Relaxed structures from a DFT study of an O vacancy in amorphous InGaZnO4

They can include metastable forms and reference structures, such as a clean host or a free molecule. Learned potentials proposed many of the starting structures, and made any amorphous part.

A periodic cell (Ga24In24O95Zn24), relaxed in HSE06:
167
Lattice="12.8387 0 0 0 12.8387 0 0 0 12.8387" pbc="T T T"
O 2.422 6.08 0.117
O 12.631 9.332 0.144
In 12.68 12.627 0.171
O 6.651 3.747 0.408
In 6.573 12.232 0.355
O 9.847 6.592 0.501
O 7.09 10.018 0.545
Zn 3.067 10.57 0.478
Zn 11.389 2.811 0.645
O 9.911 9.735 0.578
In 0.815 7.633 0.699
In 8.494 8.223 0.679
In 1.636 2.391 0.847
Ga 5.192 2.75 0.85
Zn 9.403 11.602 0.862
O 2.734 8.552 0.958
O 5.429 0.977 1.097
O 4.967 6.157 1.065
O 1.528 11.676 1.311
O 4.773 11.185 1.408
Zn 8.376 3.585 1.495
O 11.224 11.943 1.541
O 12.641 1.534 1.594
Ga 3.402 5.239 1.597
Zn 11.613 10.011 1.71
O 7.984 12.346 1.946
Zn 10.882 5.951 2.023
O 1.927 4.049 2.128
O 10.59 3.986 2.155
O 12.765 6.658 2.327
Zn 4.221 12.809 2.259
O 2.639 1.235 2.414
O 4.577 3.642 2.441
In 6.21 9.933 2.466
Zn 6.098 6.749 2.647
O 7.63 8.208 2.585
O 7.654 5.182 2.791
Ga 3.109 8.175 2.808
O 7.549 2.351 2.879
Zn 11.698 0.411 2.968
O 2.837 6.346 3.036
Ga 1.704 12.472 2.951
O 4.88 8.457 3.131
Ga 8.31 0.745 3.265
O 1.715 9.11 3.501
O 11.351 9.341 3.506
O 10.097 6.674 3.628
O 10.161 1.393 3.667
In 2.983 2.861 3.672
In 6.288 3.825 3.671
In 0.773 5.242 3.67
Zn 9.297 8.403 3.716
Ga 10.724 3.191 3.814
Zn 0.023 8.152 3.775
O 3.2 11.954 3.984
O 0.319 12.668 4.072
Ga 8.78 5.604 4.2
O 5.422 5.754 4.261
O 12.391 3.673 4.438
O 6.157 10.54 4.42
O 9.366 3.941 4.843
O 8.262 12.646 4.828
O 2.34 4.438 4.854
Ga 3.634 5.814 4.894
Zn 2.249 10.303 4.907
O 4.301 2.016 4.989
O 0.085 6.739 5.095
Zn 5.096 8.981 5.148
O 9.105 9.432 5.268
Zn 4.166 0.095 5.431
O 3.457 7.545 5.418
In 11.03 10.1 5.464
Zn 9.837 0.717 5.723
O 6.661 3.757 5.723
Ga 7.107 11.466 5.678
O 8.197 6.298 5.807
O 10.981 12.069 5.848
O 0.593 10.397 6.028
O 3.688 10.008 6.234
In 0.104 12.462 6.219
Ga 8.362 3.341 6.28
In 6.181 6.092 6.388
O 5.895 12.776 6.377
In 12.713 3.345 6.526
O 10.892 2.32 6.585
O 4.29 5.124 6.589
O 6.18 8.17 6.551
O 0.817 1.473 6.663
In 4.761 3.118 6.689
Ga 12.343 7.127 6.742
Zn 8.079 8.732 6.718
O 8.458 1.591 6.966
O 2.917 12.697 7.025
O 11.499 8.798 7.118
In 3.071 8.109 7.313
O 7.416 10.569 7.285
Zn 9.323 6.027 7.399
Ga 6.862 0.872 7.634
O 11.298 5.863 7.625
O 0.997 7.756 7.675
Ga 3.37 11.088 7.687
Ga 2.132 1.267 7.917
O 8.724 4.212 7.872
Ga 0.33 9.795 7.901
O 3.161 2.758 7.981
O 6.063 2.454 8.133
In 1.97 4.52 8.17
O 12.49 11.512 8.237
O 8.929 7.715 8.318
Zn 5.991 9.617 8.278
In 10.012 2.284 8.465
O 2.16 9.922 8.495
O 6.193 5.851 8.566
O 2.906 6.301 8.724
O 4.522 8.37 8.846
Zn 10.538 8.77 8.97
O 4.616 11.068 9.005
O 7.102 0.071 9.244
Ga 11.681 5.029 9.24
O 11.847 3.198 9.251
In 6.974 3.93 9.331
Ga 4.653 6.551 9.315
O 10.284 0.481 9.506
O 1.344 0.766 9.51
Ga 1.066 7.519 9.575
Ga 11.363 11.853 9.612
O 0.488 5.749 9.697
O 12.615 8.936 9.663
O 10.007 10.539 9.784
Zn 5.331 12.603 10.008
O 8.69 2.707 10.095
O 7.136 9.371 10.056
In 8.085 11.323 10.076
In 8.058 7.399 10.203
Zn 3.532 9.732 10.176
O 2.117 3.601 10.349
O 3.961 0.998 10.601
O 5.313 3.844 10.646
O 10.514 5.345 10.594
In 0.203 2.175 10.695
O 7.71 5.374 10.82
Ga 2.407 0.035 10.886
Ga 3.798 2.876 10.869
O 10.043 8.089 10.924
O 2.053 8.169 11.007
O 4.56 6.49 11.134
Zn 0.745 9.935 11.248
O 12.131 11.384 11.286
In 9.518 1.265 11.402
Zn 9.161 4.189 11.379
O 2.424 11.099 11.352
O 6.141 11.43 11.359
In 1.214 5.074 11.613
Zn 10.864 9.79 11.693
Ga 10.85 6.689 11.81
Ga 6.23 9.473 11.771
O 11.535 1.281 11.887
O 4.431 9.2 11.888
O 8.607 12.366 11.999
O 1.434 0.956 12.137
O 7.068 7.658 12.098
In 6.024 5.419 12.158
O 12.603 6.506 12.184
Ga 3.516 7.583 12.223
O 0.211 3.489 12.432
O 9.479 2.925 12.805
O 3.582 3.066 12.763
